Relaxed structures: Cmcm Sr2Ta2O7(010) on Fd-3m Si(100)

2 cells of Sr2Ta2O7(010) on 3 of Si(100), with [100] along [011]; the film is strained by +1.2% and −2.9% in the plane and +0.8% along its normal. The learned potential PET-MAD placed the film on the substrate, for up to three pairs of terminations. DFT then relaxed up to 6 Å on each side of the interface, with the rest of the substrate held and the rest of the film rigid, and the same atoms of each slab alone.

The interface (6 H, 56 O, 51 Si, 16 Sr and 16 Ta atoms), relaxed in r2SCAN+rVV10:
145
Lattice="3.8403 0 0 0 11.5209 0 0 0 64" pbc="T T F"
H 1.923 1.66 7.12
H 1.923 5.5 7.12
H 1.923 9.34 7.12
H 1.915 3.691 8.27
H 1.915 7.531 8.27
H 1.915 11.371 8.27
Si 1.92 2.223 8.493
Si 1.92 6.063 8.493
Si 1.92 9.904 8.493
Si 3.839 1.896 9.784
Si 3.839 5.736 9.784
Si 3.839 9.576 9.784
Si 0 3.818 11.141
Si 0 7.658 11.141
Si 0 11.498 11.141
Si 1.92 0.002 12.497
Si 1.92 3.842 12.497
Si 1.92 7.683 12.497
Si 1.92 1.92 13.852
Si 1.92 5.76 13.852
Si 1.92 9.601 13.852
Si 0 1.92 15.209
Si 0 5.76 15.209
Si 0 9.601 15.209
Si 0 0 16.567
Si 0 3.84 16.567
Si 0 7.681 16.567
Si 1.92 0 17.925
Si 1.92 3.84 17.925
Si 1.92 7.681 17.925
Si 1.92 1.92 19.283
Si 1.92 5.76 19.283
Si 1.92 9.601 19.283
Si 0 1.92 20.64
Si 0 5.76 20.64
Si 0 9.601 20.64
Si 0 0 21.998
Si 0 3.84 21.998
Si 0 7.681 21.998
Si 1.92 0 23.356
Si 1.92 3.84 23.356
Si 1.92 7.681 23.356
Si 1.92 1.92 24.714
Si 1.92 5.76 24.714
Si 1.92 9.601 24.714
Si 3.838 1.907 26.075
Si 0.005 5.761 26.091
Si 3.84 9.608 26.069
Si 3.834 3.824 27.448
Si 0.009 7.699 27.448
Si 3.786 11.515 27.434
Si 1.855 11.493 28.812
Si 1.899 3.826 28.855
Si 1.917 7.716 28.851
Si 2.718 5.77 29.862
Si 2.456 1.86 30.061
Si 2.542 9.646 30.09
O 1.976 1.596 31.743
O 1.968 9.891 31.775
Sr 0.121 11.518 32.12
O 1.865 4.337 32.194
O 1.86 7.136 32.164
Sr 3.807 5.743 32.763
Ta 1.891 8.585 33.243
Ta 1.9 2.877 33.26
O 3.812 2.642 33.53
O 3.804 8.758 33.546
O 1.882 1.378 34.854
O 1.882 4.212 34.883
O 1.877 7.182 34.862
O 1.877 10.022 34.875
Ta 1.887 5.713 36.139
Ta 1.885 11.472 36.104
Sr 3.81 2.819 36.175
Sr 3.807 8.607 36.178
O 3.804 5.699 36.294
O 3.804 11.472 36.377
O 1.885 1.39 37.61
O 1.882 4.276 37.615
O 1.885 7.151 37.61
O 1.882 10.036 37.615
O 3.804 2.831 38.857
O 3.804 8.592 38.857
Sr 3.803 5.711 39.032
Sr 3.803 11.471 39.032
Ta 1.884 2.831 39.132
Ta 1.884 8.591 39.132
O 1.882 1.365 40.342
O 1.885 4.297 40.343
O 1.882 7.125 40.342
O 1.885 10.057 40.343
O 3.804 5.713 41.636
O 3.804 11.473 41.636
Ta 1.883 5.711 41.976
Ta 1.883 11.471 41.976
O 1.884 1.293 43.272
O 1.884 4.366 43.269
O 1.884 7.053 43.272
O 1.884 10.127 43.269
Sr 3.804 2.829 43.481
Sr 3.804 8.59 43.481
Sr 1.884 5.709 45.445
Sr 1.884 11.47 45.445
O 3.804 1.486 45.66
O 3.803 4.172 45.654
O 3.804 7.246 45.66
O 3.803 9.932 45.654
Ta 3.804 2.831 46.952
Ta 3.804 8.591 46.952
O 1.883 2.833 47.293
O 1.883 8.594 47.293
O 3.803 1.419 48.587
O 3.805 4.244 48.588
O 3.803 7.179 48.587
O 3.805 10.005 48.588
Ta 3.804 5.712 49.797
Ta 3.804 11.472 49.797
Sr 1.883 2.831 49.894
Sr 1.883 8.592 49.894
O 1.883 5.711 50.07
O 1.883 11.472 50.07
O 3.805 1.39 51.317
O 3.802 4.276 51.321
O 3.805 7.151 51.317
O 3.802 10.036 51.321
O 1.883 2.831 52.564
O 1.883 8.592 52.564
Ta 3.805 2.832 52.829
Sr 1.885 5.712 52.766
Ta 3.805 8.592 52.829
Sr 1.885 11.473 52.766
O 3.801 1.392 54.066
O 3.804 4.283 54.054
O 3.801 7.152 54.066
O 3.804 10.043 54.054
O 1.883 5.713 55.364
O 1.883 11.473 55.364
Ta 3.804 5.7 55.791
Ta 3.804 11.46 55.791
Sr 1.883 2.809 56.348
Sr 1.883 8.569 56.348
O 3.804 1.381 56.91
O 3.803 4.245 56.891
O 3.804 7.141 56.91
O 3.803 10.005 56.891

The strained slab of Cmcm Sr2Ta2O7(010) alone (56 O, 16 Sr and 16 Ta atoms), relaxed in r2SCAN+rVV10:
88
Lattice="3.8403 0 0 0 11.5209 0 0 0 38.4" pbc="T T F"
O 1.903 3.982 6.707
O 1.903 9.743 6.706
O 1.903 1.106 6.939
O 1.903 6.867 6.939
Sr 3.823 5.367 7.307
Sr 3.823 11.128 7.305
Ta 1.903 2.626 7.937
Ta 1.903 8.387 7.937
O 3.823 2.79 8.361
O 3.823 8.551 8.361
O 1.903 4.335 9.567
O 1.903 10.095 9.567
O 1.903 1.471 9.754
O 1.903 7.232 9.754
Ta 1.903 5.693 10.886
Ta 1.903 11.453 10.886
Sr 3.823 2.82 10.953
Sr 3.823 8.581 10.953
O 3.823 5.678 11.143
O 3.823 11.439 11.143
O 1.904 1.384 12.396
O 1.902 4.269 12.4
O 1.904 7.144 12.396
O 1.902 10.03 12.4
O 3.823 2.825 13.643
O 3.823 8.585 13.643
Sr 3.823 5.705 13.818
Sr 3.823 11.465 13.818
Ta 1.903 2.825 13.918
Ta 1.903 8.585 13.918
O 1.902 1.359 15.128
O 1.904 4.29 15.129
O 1.902 7.119 15.128
O 1.904 10.051 15.129
O 3.823 5.706 16.421
O 3.823 11.467 16.421
Ta 1.903 5.704 16.762
Ta 1.903 11.465 16.762
O 1.903 1.286 18.058
O 1.903 4.36 18.055
O 1.903 7.047 18.058
O 1.903 10.12 18.055
Sr 3.824 2.823 18.267
Sr 3.824 8.583 18.267
Sr 1.903 5.703 20.231
Sr 1.903 11.463 20.231
O 3.824 1.479 20.446
O 3.823 4.165 20.44
O 3.824 7.24 20.446
O 3.823 9.926 20.44
Ta 3.823 2.825 21.738
Ta 3.823 8.585 21.738
O 1.903 2.827 22.078
O 1.903 8.588 22.078
O 3.822 1.412 23.373
O 3.824 4.238 23.373
O 3.822 7.173 23.373
O 3.824 9.998 23.373
Ta 3.823 5.705 24.583
Ta 3.823 11.466 24.583
Sr 1.903 2.825 24.68
Sr 1.903 8.585 24.68
O 1.903 5.705 24.856
O 1.903 11.465 24.856
O 3.825 1.384 26.103
O 3.822 4.269 26.107
O 3.825 7.144 26.103
O 3.822 10.03 26.107
O 1.903 2.825 27.35
O 1.903 8.585 27.35
Ta 3.824 2.826 27.615
Sr 1.904 5.706 27.551
Ta 3.824 8.586 27.615
Sr 1.904 11.466 27.551
O 3.823 4.276 28.84
O 3.823 10.037 28.84
O 3.821 1.385 28.852
O 3.821 7.146 28.852
O 1.903 5.706 30.15
O 1.903 11.467 30.15
Ta 3.824 5.694 30.577
Ta 3.824 11.454 30.577
Sr 1.902 2.803 31.134
Sr 1.902 8.563 31.134
O 3.824 1.375 31.696
O 3.823 4.238 31.677
O 3.824 7.135 31.696
O 3.823 9.999 31.677
